Relaxed structures: P4/nmm BiOBr(001) on P21/c NdS2(100)

2 cells of BiOBr(001) on 1 of NdS2(100), with [100] along [010]; the film is strained by +2.8% and +2.4% in the plane and −3.3% along its normal. The learned potential PET-MAD placed the film on the substrate, for up to three pairs of terminations. DFT then relaxed up to 6 Å on each side of the interface, with the rest of the substrate held and the rest of the film rigid, and the same atoms of each slab alone.

The interface (12 Bi, 12 Br, 12 Nd, 12 O and 24 S atoms), relaxed in r2SCAN+rVV10:
72
Lattice="4.0351 0 0 0 8.0378 0 0 0 60.48" pbc="T T F"
S 1.075 1.015 7.228
S 0.944 5.035 7.23
Nd 3.2 2.971 8.063
Nd 2.854 6.991 8.061
S 3.411 0.851 10.346
S 1.396 3.16 10.302
S 2.641 4.869 10.345
S 0.62 7.18 10.304
Nd 1.167 1.036 12.613
Nd 0.85 5.054 12.613
S 3.071 3.005 13.354
S 2.981 7.024 13.354
S 1.054 1.003 15.508
S 0.964 5.022 15.508
Nd 3.185 2.973 16.249
Nd 2.868 6.992 16.249
S 3.409 0.858 18.501
S 1.391 3.153 18.46
S 2.644 4.877 18.501
S 0.626 7.172 18.46
Nd 1.167 1.038 20.712
Nd 0.85 5.057 20.712
S 3.071 3.008 21.453
S 2.981 7.027 21.453
S 1.054 1.006 23.607
S 0.964 5.025 23.607
Nd 3.185 2.976 24.348
Nd 2.868 6.995 24.348
S 3.415 0.863 26.607
S 1.387 3.146 26.563
S 2.639 4.881 26.607
S 0.631 7.165 26.563
Nd 1.192 1.05 28.805
Nd 0.827 5.069 28.806
S 3.079 3.008 29.634
S 2.975 7.027 29.634
Br 1.013 0.994 31.925
Br 1.01 5.013 31.925
Bi 3.035 3.001 33.349
Bi 3.023 7.02 33.348
O 3.029 0.993 34.559
O 1.012 3.001 34.555
O 3.026 5.012 34.557
O 1.012 7.02 34.554
Bi 1.009 0.991 35.764
Bi 1.011 5.01 35.763
Br 3.028 3.002 37.252
Br 3.028 7.021 37.252
Br 1.01 0.992 39.721
Br 1.01 5.011 39.721
Bi 3.028 3.002 41.217
Bi 3.028 7.021 41.217
O 3.028 0.992 42.425
O 1.01 3.002 42.425
O 3.028 5.011 42.425
O 1.01 7.021 42.425
Bi 1.01 0.992 43.632
Bi 1.01 5.011 43.632
Br 3.028 3.002 45.129
Br 3.028 7.021 45.129
Br 1.01 0.992 47.598
Br 1.01 5.011 47.598
Bi 3.014 3.003 49.09
Bi 3.014 7.021 49.09
O 3.02 0.992 50.296
O 1.004 3.005 50.292
O 3.02 5.011 50.296
O 1.004 7.024 50.292
Bi 0.997 0.986 51.493
Bi 0.997 5.005 51.493
Br 3.022 3.011 53.036
Br 3.022 7.029 53.036

The strained slab of P4/nmm BiOBr(001) alone (12 Bi, 12 Br and 12 O atoms), relaxed in r2SCAN+rVV10:
36
Lattice="4.0351 0 0 0 8.0378 0 0 0 34.56" pbc="T T F"
Br 1.019 0.999 6.668
Br 1.019 5.018 6.671
Bi 3.022 2.989 8.211
Bi 3.022 7.008 8.212
O 3.032 0.991 9.412
O 1.015 2.997 9.409
O 3.031 5.009 9.413
O 1.014 7.016 9.409
Bi 1.01 0.988 10.615
Bi 1.009 5.007 10.615
Br 3.036 2.998 12.108
Br 3.036 7.017 12.108
Br 1.018 0.989 14.577
Br 1.018 5.008 14.577
Bi 3.036 2.998 16.073
Bi 3.036 7.017 16.073
O 3.036 0.989 17.281
O 1.018 2.998 17.281
O 3.036 5.008 17.281
O 1.018 7.017 17.281
Bi 1.018 0.989 18.488
Bi 1.018 5.008 18.488
Br 3.036 2.998 19.985
Br 3.036 7.017 19.985
Br 1.018 0.989 22.454
Br 1.018 5.008 22.454
Bi 3.022 2.999 23.946
Bi 3.022 7.018 23.946
O 1.012 3.001 25.148
O 1.012 7.02 25.148
O 3.028 0.989 25.152
O 3.028 5.007 25.152
Bi 1.005 0.983 26.349
Bi 1.005 5.002 26.349
Br 3.03 3.007 27.892
Br 3.03 7.026 27.892
